Relaxed structures: Ca4Bi2Sb

One point defect at a time was put into Ca4Bi2Sb: Ca vacancy; Bi vacancy; Sb-on-Bi antisite. The perfect cell has 28 atoms. Its lattice was held, and the atoms relaxed.

Ca4Bi2Sb (I-42d), relaxed in r2SCAN:
{"group": "I-42d", "cell": {"a": 9.559, "c": 9.645}, "sites": [["Bi", "8d", 0.1207, 0.25, 0.625], ["Ca", "16e", 0.0724, 0.1782, 0.2977], ["Sb", "4a", 0, 0, 0]]}

Ca4Bi2Sb (I-42d), relaxed in PBEsol:
{"group": "I-42d", "cell": {"a": 9.452, "c": 9.527}, "sites": [["Bi", "8d", 0.1208, 0.25, 0.625], ["Ca", "16e", 0.073, 0.1779, 0.2971], ["Sb", "4a", 0, 0, 0]]}

A neutral Bi vacancy in Ca4Bi2Sb (I-42d), 28-atom cell, relaxed in r2SCAN:
27
Lattice="-9.5589 0 0 0 -9.5589 0 0 0 9.6454" pbc="T T T"
Sb -9.343 -9.477 0.033
Ca -2.826 -8.952 0.39
Ca -6.377 -0.839 0.429
Bi -3.473 -2.39 1.206
Ca -2.826 -5.386 2.022
Ca -6.377 -3.941 1.982
Sb -9.343 -4.862 2.378
Ca -0.633 -1.808 2.908
Ca -9.112 -7.929 2.983
Bi -2.62 -8.375 3.516
Bi -7.133 -1.058 3.561
Ca -4.079 -1.732 4.317
Ca -5.578 -7.942 4.523
Sb -4.816 -4.863 4.668
Ca -7.866 -4.107 5.283
Ca -1.762 -5.457 5.422
Bi -8.502 -7.169 6.028
Bi -1.187 -2.39 6.028
Ca -1.762 -8.881 6.635
Ca -7.866 -0.673 6.774
Sb -4.816 -9.475 7.389
Ca -5.578 -6.396 7.534
Ca -4.079 -3.048 7.739
Bi -2.62 -5.963 8.541
Bi -7.133 -3.721 8.495
Ca -9.112 -6.409 9.074
Ca -0.633 -2.971 9.148

A neutral Bi vacancy in Ca4Bi2Sb (I-42d), 28-atom cell, relaxed in PBEsol:
27
Lattice="-9.452 0 0 0 -9.452 0 0 0 9.5275" pbc="T T T"
Sb -9.248 -9.38 0.029
Ca -2.809 -8.844 0.382
Ca -6.3 -0.807 0.435
Bi -3.452 -2.363 1.191
Ca -6.3 -3.919 1.947
Ca -2.809 -5.334 2
Sb -9.248 -4.798 2.353
Ca -8.995 -7.841 2.933
Ca -0.644 -1.774 2.865
Bi -2.579 -8.281 3.483
Bi -7.066 -1.059 3.524
Ca -4.041 -1.698 4.283
Ca -5.519 -7.833 4.445
Sb -4.752 -4.794 4.634
Ca -7.771 -4.048 5.21
Ca -1.727 -5.403 5.337
Bi -8.393 -7.089 5.955
Bi -1.17 -2.363 5.955
Ca -1.727 -8.775 6.572
Ca -7.771 -0.678 6.699
Sb -4.752 -9.384 7.275
Ca -5.519 -6.345 7.465
Ca -4.041 -3.028 7.626
Bi -2.579 -5.897 8.426
Bi -7.066 -3.667 8.385
Ca -8.995 -6.337 8.977
Ca -0.644 -2.952 9.044

A neutral Sb-on-Bi antisite in Ca4Bi2Sb (I-42d), 28-atom cell, relaxed in r2SCAN:
28
Lattice="-9.5589 0 0 0 -9.5589 0 0 0 9.6454" pbc="T T T"
Sb -0.026 -9.557 0.002
Ca -3.116 -8.849 0.471
Ca -6.5 -0.648 0.484
Sb -5.943 -7.169 1.206
Bi -3.656 -2.39 1.206
Ca -3.116 -5.489 1.94
Ca -6.5 -4.131 1.927
Sb -0.026 -4.781 2.409
Ca -8.829 -7.849 2.856
Ca -0.694 -1.699 2.871
Bi -2.361 -8.409 3.621
Bi -7.17 -1.168 3.63
Ca -5.457 -7.839 4.318
Ca -4.089 -1.7 4.37
Sb -4.776 -4.775 4.828
Ca -1.699 -5.473 5.272
Ca -7.85 -4.08 5.274
Bi -8.379 -7.169 6.028
Bi -1.154 -2.39 6.028
Ca -1.699 -8.866 6.784
Ca -7.85 -0.699 6.783
Sb -4.776 -0.004 7.229
Ca -5.457 -6.499 7.739
Ca -4.089 -3.079 7.687
Bi -2.361 -5.929 8.436
Bi -7.17 -3.611 8.426
Ca -8.829 -6.489 9.2
Ca -0.694 -3.08 9.186

A neutral Sb-on-Bi antisite in Ca4Bi2Sb (I-42d), 28-atom cell, relaxed in PBEsol:
28
Lattice="-9.452 0 0 0 -9.452 0 0 0 9.5275" pbc="T T T"
Sb -0.027 -9.449 0.002
Ca -3.086 -8.745 0.46
Ca -6.425 -0.645 0.47
Sb -5.877 -7.089 1.191
Bi -3.611 -2.363 1.191
Ca -3.086 -5.433 1.922
Ca -6.425 -4.081 1.912
Sb -0.027 -4.729 2.38
Ca -8.724 -7.765 2.816
Ca -0.691 -1.678 2.83
Bi -2.333 -8.314 3.575
Bi -7.089 -1.158 3.583
Ca -5.401 -7.756 4.27
Ca -4.036 -1.679 4.321
Sb -4.724 -4.722 4.771
Ca -1.678 -5.416 5.203
Ca -7.767 -4.031 5.207
Bi -8.287 -7.089 5.955
Bi -1.141 -2.363 5.955
Ca -1.678 -8.761 6.706
Ca -7.767 -0.695 6.703
Sb -4.724 -0.004 7.139
Ca -5.401 -6.422 7.639
Ca -4.036 -3.047 7.588
Bi -2.333 -5.864 8.334
Bi -7.089 -3.568 8.326
Ca -8.724 -6.413 9.093
Ca -0.691 -3.048 9.079
